Relaxed structures: Fm-3m Xe(110) on I-42d AgAlTe2(110)

2 cells of Xe(110) on 1 of AgAlTe2(110), with [1-12] along [1-11]; the film is strained by +3.5% and −1.7% in the plane and +0.8% along its normal. The learned potential PET-MAD placed the film on the substrate, for up to three pairs of terminations. DFT then relaxed up to 6 Å on each side of the interface, with the rest of the substrate held and the rest of the film rigid, and the same atoms of each slab alone.

The interface (Ag9Al9Te18Xe18), relaxed in r2SCAN+rVV10:
54
Lattice="7.5008 0 0 -2.1458 7.1874 0 0 0 53.76" pbc="T T F"
Te 0.201 2.845 7.415
Te 2.62 6.291 8.062
Ag 7.16 0.499 8.683
Al 2.142 3.804 8.677
Ag -0.656 3.458 9.964
Al 3.734 0.082 10.241
Te 3.977 2.705 10.153
Te -0.849 6.293 10.388
Te 2.865 6.362 12.376
Al 0 0 12.467
Ag 2.677 3.594 12.467
Te 0.079 2.622 12.558
Te -0.994 6.216 14.617
Ag 3.75 0 14.708
Al -1.073 3.594 14.708
Te 3.938 2.768 14.799
Ag 0 0 16.949
Te 0.187 2.768 16.858
Al 2.677 3.594 16.949
Te 2.756 6.216 17.039
Te 3.829 2.622 19.098
Al 3.75 0 19.189
Ag -1.073 3.594 19.189
Te -0.886 6.362 19.28
Al 0.019 0.016 21.421
Te 2.878 6.358 21.353
Te 0.046 2.64 21.54
Ag 2.683 3.563 21.462
Te -0.933 6.21 23.529
Al 6.336 3.588 23.686
Te 3.897 2.588 23.778
Ag 1.859 6.809 23.945
Al 2.331 4.07 25.22
Ag 6.999 0.228 25.283
Te 0.079 2.912 25.872
Te 2.729 6.21 26.469
Xe 4.007 2.549 28.535
Xe -0.966 6.314 28.577
Xe 0.207 2.68 30.724
Xe 2.854 6.192 30.802
Xe 3.955 2.623 32.983
Xe -0.888 6.242 32.987
Xe 0.197 2.634 35.174
Xe 2.874 6.228 35.174
Xe 3.947 2.634 37.355
Xe -0.876 6.228 37.355
Xe 0.197 2.634 39.536
Xe 2.874 6.228 39.536
Xe 3.951 2.632 41.776
Xe -0.872 6.225 41.776
Xe 0.196 2.649 43.995
Xe 2.873 6.242 43.995
Xe 3.943 2.654 46.249
Xe -0.881 6.247 46.249

The strained slab of Fm-3m Xe(110) alone (Xe18), relaxed in r2SCAN+rVV10:
18
Lattice="7.5008 0 0 -2.1458 7.1874 0 0 0 32" pbc="T T F"
Xe 3.963 2.647 7.096
Xe -0.866 6.243 7.098
Xe 0.196 2.64 9.368
Xe 2.874 6.232 9.366
Xe 3.946 2.632 11.58
Xe -0.879 6.226 11.581
Xe 0.199 2.632 13.829
Xe 2.877 6.225 13.829
Xe 3.95 2.632 16.01
Xe -0.873 6.225 16.01
Xe 0.199 2.632 18.191
Xe 2.877 6.225 18.191
Xe 3.954 2.629 20.431
Xe -0.869 6.223 20.431
Xe 0.199 2.646 22.65
Xe 2.876 6.24 22.65
Xe 3.945 2.651 24.904
Xe -0.878 6.245 24.904
